Relaxed crystal structures

Sc2SiO5 (P-1), relaxed in r2SCAN:
{"group": "P-1", "cell": {"a": 7.556, "b": 8.483, "c": 6.143, "alpha": 91.28, "beta": 101.08, "gamma": 105.62}, "sites": [["Sc", "2i", 0.3502, 0.7046, 0.4647], ["Sc", "2i", 0.3009, 0.6998, 0.9531], ["Sc", "2i", 0.0975, 0.3756, 0.6302], ["Sc", "2i", 0.1254, 0.935, 0.1833], ["Si", "2i", 0.2926, 0.0577, 0.7173], ["Si", "2i", 0.2812, 0.3347, 0.1738], ["O", "2i", 0.1093, 0.1653, 0.1216], ["O", "2i", 0.1353, 0.6952, 0.1946], ["O", "2i", 0.2672, 0.447, 0.962], ["O", "2i", 0.2826, 0.9434, 0.9272], ["O", "2i", 0.1137, 0.1358, 0.6704], ["O", "2i", 0.1327, 0.6271, 0.6368], ["O", "2i", 0.2807, 0.4388, 0.4026], ["O", "2i", 0.2952, 0.9484, 0.4959], ["O", "2i", 0.4792, 0.2823, 0.224], ["O", "2i", 0.4821, 0.2138, 0.761]]}
